Relaxed structures from a DFT study of gaseous Ti(OMe)4; name: tetramethoxotitanium

They can include metastable forms and fragments. An ion may have rearranged or come apart. Learned potentials proposed many of the starting structures.

The neutral form of Ti(OMe)4 (4 C, 12 H, 4 O and 1 Ti atoms, singlet), relaxed in ωB97X-D3(BJ):
21
pbc="F F F"
Ti -0.013 0.004 -0.004
C -1.417 -0.042 2.655
O -1.262 -0.208 1.269
H -0.552 0.489 3.092
H -2.329 0.543 2.866
H -1.514 -1.024 3.149
C 0.402 -2.201 -2.013
O 0.419 -1.565 -0.761
H 1.401 -2.609 -2.243
H 0.118 -1.496 -2.814
H -0.32 -3.036 -2.006
C -1.804 1.863 -1.555
O -0.662 1.096 -1.273
H -2.177 1.626 -2.566
H -1.559 2.938 -1.518
H -2.61 1.66 -0.828
C 2.823 0.379 0.914
O 1.463 0.691 0.756
H 3.044 -0.64 0.547
H 3.103 0.435 1.98
H 3.446 1.097 0.354

The cation of Ti(OMe)4 (4 C, 12 H, 4 O and 1 Ti atoms, charge +1, doublet), relaxed in ωB97X-D3(BJ):
21
pbc="F F F"
Ti 0.193 0.066 -0.056
C -1.561 -0.271 2.474
O -1.046 -0.128 1.158
H -0.809 0.052 3.21
H -2.463 0.35 2.573
H -1.824 -1.325 2.647
C 0.159 -2.489 -1.864
O 0.261 -1.234 -1.21
H 1.082 -3.061 -1.694
H 0.032 -2.315 -2.943
H -0.706 -3.045 -1.472
C -1.774 2.055 -1.421
O -0.487 1.629 -1.231
H -1.971 2.012 -2.518
H -1.788 3.153 -1.227
H -2.527 1.51 -0.832
C 3.112 0.607 0.895
O 1.726 0.562 0.588
H 3.662 -0.084 0.238
H 3.257 0.322 1.947
H 3.474 1.634 0.74

The anion of Ti(OMe)4 (4 C, 12 H, 4 O and 1 Ti atoms, charge -1, doublet), relaxed in ωB97X-D3(BJ):
21
pbc="F F F"
Ti 0.218 0.696 0.096
C -1.325 -0.154 2.487
O -0.613 0.838 1.824
H -0.861 -0.409 3.466
H -2.369 0.167 2.707
H -1.39 -1.095 1.9
C 0.305 -1.544 -1.762
O -0.154 -1.092 -0.529
H 1.416 -1.549 -1.827
H -0.059 -0.92 -2.608
H -0.033 -2.585 -1.961
C -1.948 1.693 -1.614
O -0.638 1.84 -1.173
H -2.246 0.627 -1.719
H -2.092 2.169 -2.609
H -2.68 2.166 -0.923
C 2.907 -0.191 0.863
O 2.122 0.772 0.239
H 2.494 -1.218 0.749
H 3.011 -0.005 1.955
H 3.935 -0.207 0.44
